Relaxed structures: BeAg2I4

Films of BeAg2I4 with (101) faces were cut to different thicknesses. Each has the bulk's composition, and bare surfaces. Indices refer to the conventional cell of the ordered crystal (I-42m). The in-plane lattice was held at the bulk's, and all atoms relaxed.

The (101) surface of BeAg2I4 (I-42m), 5.6 Å film, relaxed in HSE06:
7
Lattice="6.6013 0 0 -3.3006 6.7018 0 0 0 16.7589" pbc="T T F"
I 1.409 3.782 6.459
I 5.312 1.377 7.484
Ag 3.105 5.496 7.757
Be 0.153 3.161 8.379
Ag 3.105 0.826 9.002
I -1.29 4.946 9.275
I 1.409 2.541 10.3

The (101) surface of BeAg2I4 (I-42m), 5.6 Å film, relaxed in PBEsol:
7
Lattice="6.3785 0 0 -3.1893 6.5676 0 0 0 16.7589" pbc="T T F"
I 1.408 3.721 6.466
I 5.098 1.363 7.417
Ag 2.982 5.444 7.82
Be 0.16 3.098 8.379
Ag 2.982 0.752 8.939
I -1.281 4.833 9.342
I 1.408 2.475 10.293

The (101) surface of BeAg2I4 (I-42m), 5.6 Å film, relaxed in r2SCAN:
7
Lattice="6.5212 0 0 -3.2606 6.6867 0 0 0 16.7589" pbc="T T F"
I 1.417 3.809 6.462
I 5.232 1.388 7.416
Ag 3.053 5.528 7.833
Be 0.16 3.154 8.379
Ag 3.053 0.78 8.926
I -1.29 4.92 9.343
I 1.417 2.499 10.296

The (101) surface of BeAg2I4 (I-42m), 11.2 Å film, relaxed in HSE06:
14
Lattice="6.6013 0 0 -3.3006 6.7018 0 0 0 22.3348" pbc="T T F"
I 1.374 3.585 6.312
Ag 2.993 5.428 7.534
I 5.172 1.296 7.597
Be 0.078 3.089 8.231
I -1.332 4.932 9.003
Ag 3.42 0.599 9.721
I 1.498 2.657 10.156
I 4.798 0.125 12.179
Ag 0.12 2.183 12.614
I -1.332 4.552 13.331
Be 0.078 6.395 14.104
I 1.871 1.487 14.737
Ag 2.993 4.057 14.8
I 1.374 5.899 16.023

The (101) surface of BeAg2I4 (I-42m), 11.2 Å film, relaxed in PBEsol:
14
Lattice="6.3785 0 0 -3.1893 6.5676 0 0 0 22.3348" pbc="T T F"
I 1.351 3.525 6.376
I 4.942 1.272 7.622
Ag 2.825 5.33 7.726
Be 0.082 3.022 8.301
I -1.326 4.822 9.147
Ag 3.347 0.532 9.76
I 1.536 2.622 10.198
I 4.725 0.104 12.137
Ag 0.158 2.195 12.575
I -1.326 4.472 13.188
Be 0.082 6.272 14.034
Ag 2.825 3.964 14.609
I 1.753 1.454 14.713
I 1.351 5.769 15.958

The (101) surface of BeAg2I4 (I-42m), 11.2 Å film, relaxed in r2SCAN:
14
Lattice="6.5212 0 0 -3.2606 6.6867 0 0 0 22.3348" pbc="T T F"
I 1.353 3.634 6.309
I 5.078 1.324 7.58
Ag 2.897 5.439 7.664
Be 0.078 3.108 8.241
I -1.337 4.939 9.081
Ag 3.433 0.574 9.743
I 1.541 2.672 10.158
I 4.801 0.104 12.177
Ag 0.172 2.202 12.592
I -1.337 4.524 13.254
Be 0.078 6.355 14.094
Ag 2.897 4.024 14.67
I 1.818 1.452 14.754
I 1.353 5.829 16.026

The (101) surface of BeAg2I4 (I-42m), 16.7 Å film, relaxed in HSE06:
21
Lattice="6.6013 0 0 -3.3006 6.7018 0 0 0 27.9107" pbc="T T F"
I 1.307 3.576 6.229
I 5.136 1.245 7.509
Ag 2.96 5.371 7.48
Be 0.033 3.042 8.151
I -1.383 4.864 8.969
Ag 3.391 0.534 9.634
I 1.472 2.598 10.057
I 4.83 0.015 12.055
Ag 0.072 2.157 12.505
I -1.357 4.48 13.358
Be 0.085 6.323 13.955
I 1.944 1.464 14.553
Ag 3.373 3.787 15.405
I 1.529 5.929 15.856
I 4.772 3.345 17.854
Ag 0.091 5.41 18.277
I 1.917 1.08 18.942
Be 3.333 2.902 19.759
Ag 6.26 0.572 20.43
I 1.835 4.699 20.402
I 4.608 2.367 21.682

The (101) surface of BeAg2I4 (I-42m), 16.7 Å film, relaxed in PBEsol:
21
Lattice="6.3785 0 0 -3.1893 6.5676 0 0 0 27.9107" pbc="T T F"
I 1.278 3.523 6.377
I 4.905 1.22 7.602
Ag 2.787 5.274 7.766
Be 0.031 2.975 8.303
I -1.387 4.743 9.211
Ag 3.307 0.463 9.732
I 1.501 2.557 10.178
I 1.56 6.537 12.067
Ag 0.075 2.132 12.529
I -1.351 4.381 13.331
Be 0.1 6.196 13.955
I 1.838 1.444 14.58
Ag 3.265 3.693 15.382
I 1.56 5.855 15.844
I 4.69 3.268 17.733
Ag 0.118 5.361 18.179
I 1.802 1.081 18.7
Be 3.22 2.85 19.608
Ag 5.976 0.551 20.145
I 1.716 4.605 20.308
I 4.467 2.301 21.534

The (101) surface of BeAg2I4 (I-42m), 16.7 Å film, relaxed in r2SCAN:
21
Lattice="6.5212 0 0 -3.2606 6.6867 0 0 0 27.9107" pbc="T T F"
I 1.257 3.663 6.252
I 5.033 1.278 7.493
Ag 2.854 5.388 7.66
Be 0.014 3.066 8.184
I -1.41 4.857 9.109
Ag 3.399 0.498 9.651
I 1.501 2.598 10.066
I 1.585 6.657 12.04
Ag 0.082 2.167 12.479
I -1.333 4.457 13.372
Be 0.123 6.308 13.955
I 1.928 1.473 14.538
Ag 3.342 3.764 15.432
I 1.585 5.959 15.87
I 4.762 3.332 17.845
Ag 0.138 5.432 18.26
I 1.85 1.073 18.802
Be 3.274 2.864 19.727
Ag 6.115 0.542 20.25
I 1.772 4.652 20.417
I 4.517 2.267 21.659
